Relaxed structures from a DFT study of the reaction GaCl(g) → GaCl* (adsorption of a growth species) on clean InN(11-20)

They can include metastable forms and reference structures, such as a clean host or a free molecule. Learned potentials proposed many of the starting structures, and made any amorphous part.

A slab (H16In40N40), relaxed in r2SCAN+rVV10 with the first 32 atoms held:
96
Lattice="12.2549 0 0 0 11.4112 0 0 0 22.5" pbc="T T F"
H 4.277 2.294 6
H 10.405 2.294 6
H 1.85 5.147 6
H 7.978 5.147 6
H 4.277 8 6
H 10.405 8 6
H 1.85 10.852 6
H 7.978 10.852 6
H 1.5 2.487 6.607
H 7.627 2.487 6.607
H 4.628 5.34 6.607
H 10.755 5.34 6.607
H 1.5 8.193 6.607
H 7.627 8.193 6.607
H 4.628 11.046 6.607
H 10.755 11.046 6.607
In 1.021 0 7.436
In 7.149 0 7.436
N 1.021 2.165 7.436
N 7.149 2.165 7.436
In 5.106 2.853 7.436
In 11.234 2.853 7.436
N 5.106 5.018 7.436
N 11.234 5.018 7.436
In 1.021 5.706 7.436
In 7.149 5.706 7.436
N 1.021 7.87 7.436
N 7.149 7.87 7.436
In 5.106 8.558 7.436
In 11.234 8.558 7.436
N 5.106 10.723 7.436
N 11.234 10.723 7.436
In 4.056 0.037 9.195
In 10.184 0.037 9.195
N 4.113 2.2 9.23
N 10.24 2.2 9.23
In 2.071 2.89 9.195
In 8.199 2.89 9.195
N 2.015 5.053 9.23
N 8.142 5.053 9.23
In 4.056 5.743 9.195
In 10.184 5.743 9.195
N 4.113 7.906 9.23
N 10.24 7.906 9.23
In 2.071 8.596 9.195
In 8.199 8.596 9.195
N 2.014 10.758 9.23
N 8.142 10.758 9.23
In 1.002 0.044 10.978
In 7.13 0.044 10.978
N 1.046 2.212 10.967
N 7.173 2.212 10.967
In 5.125 2.897 10.978
In 11.253 2.897 10.978
N 5.081 5.064 10.967
N 11.209 5.064 10.967
In 1.002 5.75 10.978
In 7.13 5.75 10.978
N 1.046 7.917 10.967
N 7.174 7.917 10.967
In 5.125 8.603 10.978
In 11.253 8.603 10.978
N 5.081 10.77 10.967
N 11.209 10.77 10.967
In 4.065 0.037 12.785
In 10.192 0.037 12.786
N 4.092 2.197 12.76
N 10.22 2.197 12.76
In 2.063 2.89 12.785
In 8.19 2.89 12.785
N 2.035 5.05 12.76
N 8.162 5.05 12.76
In 4.065 5.743 12.786
In 10.192 5.743 12.786
N 4.093 7.903 12.76
N 10.22 7.903 12.76
In 2.063 8.595 12.786
In 8.191 8.595 12.785
N 2.035 10.756 12.76
N 8.162 10.756 12.76
In 0.84 0.169 14.333
In 6.967 0.169 14.333
In 5.288 3.022 14.333
In 11.415 3.022 14.333
In 0.84 5.875 14.333
In 6.967 5.875 14.333
In 5.288 8.728 14.333
In 11.415 8.728 14.333
N 1.063 2.208 14.546
N 7.19 2.208 14.546
N 5.065 5.061 14.546
N 11.192 5.061 14.546
N 1.063 7.914 14.546
N 7.19 7.914 14.546
N 5.065 10.767 14.546
N 11.192 10.767 14.546

A slab (ClGaH16In40N40), relaxed in r2SCAN+rVV10 with the first 32 atoms held:
98
Lattice="12.2549 0 0 0 11.4112 0 0 0 22.5" pbc="T T F"
H 4.277 2.294 6
H 10.405 2.294 6
H 1.85 5.147 6
H 7.978 5.147 6
H 4.277 8 6
H 10.405 8 6
H 1.85 10.852 6
H 7.978 10.852 6
H 1.5 2.487 6.607
H 7.627 2.487 6.607
H 4.628 5.34 6.607
H 10.755 5.34 6.607
H 1.5 8.193 6.607
H 7.627 8.193 6.607
H 4.628 11.046 6.607
H 10.755 11.046 6.607
In 1.021 0 7.436
In 7.149 0 7.436
N 1.021 2.165 7.436
N 7.149 2.165 7.436
In 5.106 2.853 7.436
In 11.234 2.853 7.436
N 5.106 5.018 7.436
N 11.234 5.018 7.436
In 1.021 5.706 7.436
In 7.149 5.706 7.436
N 1.021 7.87 7.436
N 7.149 7.87 7.436
In 5.106 8.558 7.436
In 11.234 8.558 7.436
N 5.106 10.723 7.436
N 11.234 10.723 7.436
In 4.051 0.033 9.195
In 10.185 0.037 9.195
N 4.107 2.199 9.229
N 10.239 2.2 9.231
In 2.065 2.895 9.196
In 8.201 2.89 9.193
N 2.011 5.059 9.239
N 8.147 5.051 9.225
In 10.188 5.746 9.193
In 4.05 5.751 9.185
N 4.122 7.911 9.242
N 10.237 7.908 9.227
In 2.073 8.592 9.197
In 8.198 8.599 9.193
N 2.012 10.755 9.23
N 8.142 10.761 9.229
In 1.001 0.043 10.979
In 7.128 0.05 10.971
N 1.041 2.212 10.964
N 7.171 2.216 10.965
In 5.123 2.875 10.975
In 11.244 2.892 10.984
N 5.101 5.047 10.956
N 11.2 5.057 10.965
In 0.988 5.749 10.997
In 7.143 5.765 10.96
N 1.036 7.915 10.958
N 7.171 7.926 10.964
In 5.127 8.623 11.007
In 11.244 8.603 10.978
N 5.077 10.789 10.974
N 11.206 10.772 10.969
N 8.162 5.031 12.744
In 4.029 5.768 12.667
N 10.192 7.904 12.747
In 4.061 0.013 12.808
In 10.195 0.037 12.792
N 4.077 2.203 12.771
N 10.208 2.199 12.77
In 2.039 2.892 12.789
In 8.179 2.871 12.79
N 2.028 5.053 12.772
In 10.213 5.746 12.79
N 4.1 7.913 12.768
In 2.054 8.582 12.78
In 8.167 8.631 12.788
N 2.033 10.749 12.756
N 8.157 10.786 12.759
In 0.823 0.144 14.33
In 6.934 0.143 14.333
In 11.408 3.029 14.345
In 7.057 5.941 14.281
In 11.418 8.702 14.315
In 5.246 2.992 14.35
N 1.043 2.182 14.533
N 7.147 2.207 14.55
N 11.199 5.067 14.541
In 0.893 5.832 14.464
N 1.063 7.905 14.534
N 7.154 7.964 14.526
N 11.176 10.742 14.549
N 5.086 5.097 14.559
In 5.145 8.66 14.567
N 5.045 10.74 14.57
Ga 4.21 6.358 15.744
Cl 2.419 5.055 16.466

A slab (ClGaH16In40N40), relaxed in r2SCAN+rVV10 with the first 32 atoms held:
98
Lattice="12.2549 0 0 0 11.4112 0 0 0 22.5" pbc="T T F"
H 4.277 2.294 6
H 10.405 2.294 6
H 1.85 5.147 6
H 7.978 5.147 6
H 4.277 8 6
H 10.405 8 6
H 1.85 10.852 6
H 7.978 10.852 6
H 1.5 2.487 6.607
H 7.627 2.487 6.607
H 4.628 5.34 6.607
H 10.755 5.34 6.607
H 1.5 8.193 6.607
H 7.627 8.193 6.607
H 4.628 11.046 6.607
H 10.755 11.046 6.607
In 1.021 0 7.436
In 7.149 0 7.436
N 1.021 2.165 7.436
N 7.149 2.165 7.436
In 5.106 2.853 7.436
In 11.234 2.853 7.436
N 5.106 5.018 7.436
N 11.234 5.018 7.436
In 1.021 5.706 7.436
In 7.149 5.706 7.436
N 1.021 7.87 7.436
N 7.149 7.87 7.436
In 5.106 8.558 7.436
In 11.234 8.558 7.436
N 5.106 10.723 7.436
N 11.234 10.723 7.436
In 4.054 0.04 9.195
In 10.19 0.035 9.197
N 4.112 2.201 9.23
N 10.239 2.199 9.229
In 2.069 2.891 9.196
In 8.203 2.898 9.189
N 2.013 5.053 9.23
N 8.141 5.061 9.234
In 4.053 5.741 9.193
In 10.186 5.751 9.194
N 4.108 7.904 9.227
N 10.251 7.914 9.242
In 2.067 8.596 9.199
In 8.208 8.593 9.184
N 2.017 10.759 9.229
N 8.145 10.755 9.229
N 7.139 7.909 10.945
In 1.017 0.045 10.985
In 7.128 0.057 10.965
N 1.051 2.213 10.969
N 7.168 2.219 10.957
In 5.116 2.894 10.981
In 11.257 2.895 10.975
N 5.071 5.062 10.969
N 11.216 5.061 10.953
In 7.118 5.738 10.988
In 1.008 5.75 10.985
N 1.075 7.917 10.985
In 5.096 8.611 10.976
In 11.283 8.604 11.003
N 5.082 10.775 10.971
N 11.225 10.771 10.958
N 10.226 7.91 12.748
In 8.221 8.614 12.657
N 8.172 10.761 12.744
In 4.074 0.026 12.802
In 10.22 0.03 12.782
N 4.082 2.186 12.764
N 10.22 2.195 12.751
In 2.051 2.897 12.796
In 8.201 2.899 12.762
N 2.032 5.062 12.773
N 8.161 5.061 12.758
In 4.065 5.743 12.79
In 10.199 5.749 12.761
N 4.105 7.909 12.796
In 2.026 8.6 12.844
N 2.052 10.755 12.768
In 0.828 0.156 14.332
In 6.999 0.208 14.311
In 5.249 3.026 14.336
In 11.414 3.017 14.335
In 0.821 5.903 14.339
In 5.337 8.708 14.321
N 1.061 2.2 14.548
N 7.174 2.246 14.523
N 5.051 5.074 14.549
N 11.186 5.057 14.52
In 7.028 5.694 14.455
N 7.289 7.864 14.52
N 5.13 10.738 14.545
N 11.191 10.777 14.542
N 0.968 7.944 14.56
In 11.245 8.687 14.562
Ga 8.835 7.879 15.681
Cl 8.295 5.758 16.669
